Relaxed structures: Fm-3m TaC(100) on F-43m AlSb(100)

4 cells of TaC(100) on 2 of AlSb(100), with [01-1] along [001]; the film is strained by −2.1% and −2.1% in the plane and +0.7% along its normal. The learned potential PET-MAD placed the film on the substrate, for up to three pairs of terminations. DFT then relaxed up to 6 Å on each side of the interface, with the rest of the substrate held and the rest of the film rigid, and the same atoms of each slab alone.

The interface (16 Al, 24 C, 16 Sb and 24 Ta atoms), relaxed in r2SCAN+rVV10:
80
Lattice="4.3594 4.3594 0 -4.3594 4.3594 0 0 0 50.4" pbc="T T F"
Sb -1.899 4.371 7.243
Sb 1.915 4.372 7.237
Al 0.007 0.039 7.976
Al -2.176 2.189 8.824
Al -2.163 6.553 8.823
Sb 0.01 2.143 10.415
Sb 0.01 6.577 10.421
Al 0 0 11.953
Al 0 4.359 11.953
Sb -2.18 4.359 13.495
Sb 2.18 4.359 13.495
Al -2.18 2.18 15.036
Al 2.18 2.18 15.036
Sb 0 2.18 16.577
Sb 0 6.539 16.577
Al 0 0 18.119
Al 0 4.359 18.119
Sb -2.18 4.359 19.66
Sb 2.18 4.359 19.66
Al -2.18 2.18 21.201
Al 2.18 2.18 21.201
Sb 0 2.18 22.743
Sb 0 6.539 22.743
Al 0 0 24.284
Al 0 4.359 24.284
Sb -2.167 4.358 25.824
Sb 2.166 4.358 25.824
Al 2.179 2.178 27.379
Al 2.179 6.538 27.379
Sb -0.001 1.878 28.9
Sb -0.001 6.829 28.9
Al -0.001 4.354 29.735
C -0.003 4.354 31.763
C -2.183 6.534 31.801
C 2.177 6.534 31.801
C -0.003 8.714 31.82
Ta -0.003 2.119 31.906
Ta -0.003 6.59 31.906
Ta -2.189 4.354 31.968
Ta 2.184 4.354 31.967
C -0.003 2.176 34.075
C -2.177 4.354 34.058
Ta -0.003 4.354 34.064
C 2.171 4.354 34.057
Ta -2.182 6.534 34.103
C -0.003 6.532 34.075
Ta 2.177 6.534 34.103
Ta -0.003 8.714 34.124
Ta -0.003 2.176 36.279
Ta -2.188 4.355 36.294
C -0.003 4.354 36.34
Ta 2.182 4.355 36.294
Ta -0.003 6.532 36.279
C -2.183 6.534 36.356
C 2.177 6.534 36.356
C -0.003 8.714 36.36
C -0.003 2.175 38.577
C -2.183 4.354 38.577
Ta -0.003 4.354 38.577
C 2.176 4.354 38.577
Ta -2.183 6.534 38.577
C -0.003 6.534 38.577
Ta 2.176 6.534 38.577
Ta -0.003 8.714 38.577
Ta -0.005 2.176 40.76
C 2.173 2.175 40.839
Ta -2.185 4.355 40.76
C -0.007 4.355 40.839
Ta 2.175 4.355 40.76
C 4.353 4.355 40.839
Ta -0.005 6.535 40.76
C 2.173 6.535 40.839
Ta 2.179 2.179 42.911
Ta -0.001 4.359 42.911
Ta 4.359 4.359 42.911
Ta 2.179 6.538 42.911
C -0.001 2.178 43.154
C -2.18 4.357 43.154
C 2.179 4.357 43.154
C -0.001 6.537 43.154

The strained slab of Fm-3m TaC(100) alone (24 C and 24 Ta atoms), relaxed in r2SCAN+rVV10:
48
Lattice="4.3594 4.3594 0 -4.3594 4.3594 0 0 0 25.6" pbc="T T F"
C -0.002 4.35 7.096
C -2.182 6.529 7.096
C 2.178 6.529 7.096
C -0.002 8.709 7.096
Ta -0.002 2.17 7.324
Ta -2.182 4.35 7.324
Ta 2.178 4.35 7.324
Ta -0.002 6.529 7.324
C -0.002 2.17 9.406
C -2.181 4.35 9.406
C 2.178 4.35 9.406
C -0.002 6.529 9.406
Ta -0.002 4.35 9.47
Ta -2.181 6.529 9.47
Ta 2.178 6.53 9.47
Ta -0.002 8.709 9.47
Ta -0.002 2.17 11.629
Ta -2.181 4.35 11.629
Ta 2.178 4.35 11.629
Ta -0.002 6.53 11.629
C -0.002 4.35 11.701
C -2.181 6.53 11.701
C 2.178 6.53 11.701
C -0.002 8.709 11.701
C -0.002 2.17 13.921
C -2.182 4.35 13.921
Ta -0.002 4.35 13.921
C 2.178 4.35 13.921
Ta -2.182 6.529 13.921
C -0.002 6.529 13.921
Ta 2.178 6.529 13.921
Ta -0.002 8.709 13.921
Ta -0.004 2.171 16.105
Ta -2.183 4.351 16.105
Ta 2.176 4.351 16.105
Ta -0.004 6.531 16.105
C -0.005 4.351 16.184
C -2.185 6.53 16.184
C 2.175 6.53 16.184
C -0.005 8.71 16.184
Ta 0.001 4.354 18.256
Ta -2.179 6.534 18.256
Ta 2.18 6.534 18.256
Ta 0.001 8.713 18.256
C 0.001 2.173 18.499
C -2.179 4.353 18.499
C 2.18 4.353 18.499
C 0.001 6.533 18.499

The interface (16 Al, 24 C, 16 Sb and 24 Ta atoms), relaxed in r2SCAN+rVV10:
80
Lattice="4.3594 4.3594 0 -4.3594 4.3594 0 0 0 50.4" pbc="T T F"
Sb 2.084 4.363 6.53
Al 2.192 2.814 8.544
Al 2.196 5.917 8.538
Sb 0.013 2.181 9.939
Sb 0.017 6.556 9.933
Al -4.339 4.366 11.496
Al -0.022 4.369 11.484
Sb -2.18 4.359 13.024
Sb 2.18 4.359 13.024
Al -2.18 2.18 14.565
Al 2.18 2.18 14.565
Sb 0 2.18 16.107
Sb 0 6.539 16.107
Al 0 0 17.648
Al 0 4.359 17.648
Sb -2.18 4.359 19.189
Sb 2.18 4.359 19.189
Al -2.18 2.18 20.73
Al 2.18 2.18 20.73
Sb 0 2.18 22.272
Sb 0 6.539 22.272
Al 0 0 23.813
Al 0 4.359 23.813
Sb -2.18 4.359 25.354
Sb 2.18 4.359 25.354
Al -2.159 2.212 26.902
Al -2.16 6.505 26.885
Sb 0.038 2.187 28.443
Sb 0.009 6.555 28.442
Al 0.803 4.354 29.923
Al 3.656 4.363 29.948
Sb -2.102 4.717 30.537
C 0.07 2.109 32.747
C 2.257 4.282 32.747
C 0.086 6.469 32.749
C -2.103 4.27 32.806
Ta 0.097 4.284 32.854
Ta 2.257 6.443 32.922
Ta -2.1 6.488 32.885
Ta 0.056 8.646 32.858
C -2.099 2.109 35.01
C -4.283 4.288 35.033
Ta -2.1 4.291 35.041
C 0.083 4.287 35.032
C -2.098 6.465 35.019
Ta 0.096 2.11 35.068
Ta 2.258 4.285 35.075
Ta 0.068 6.469 35.068
Ta -2.097 2.102 37.242
C 0.082 2.106 37.316
Ta -4.27 4.286 37.255
C -2.097 4.286 37.307
Ta 0.075 4.286 37.254
C 2.262 4.285 37.32
Ta -2.097 6.466 37.252
C 0.084 6.465 37.317
C -2.096 2.105 39.54
Ta 0.084 2.105 39.54
C -4.276 4.285 39.54
Ta -2.096 4.285 39.54
C 0.084 4.285 39.54
Ta 2.264 4.285 39.54
C -2.096 6.465 39.54
Ta 0.084 6.465 39.54
Ta -2.098 2.106 41.723
Ta -4.277 4.286 41.723
Ta 0.082 4.286 41.723
Ta -2.098 6.466 41.723
C 0.081 2.106 41.802
C -2.099 4.286 41.802
C 2.26 4.286 41.802
C 0.08 6.466 41.802
Ta 0.086 2.11 43.874
Ta -2.093 4.289 43.874
Ta 2.266 4.289 43.874
Ta 0.086 6.469 43.874
C -2.093 2.108 44.117
C -4.273 4.288 44.117
C 0.086 4.288 44.117
C -2.093 6.468 44.117
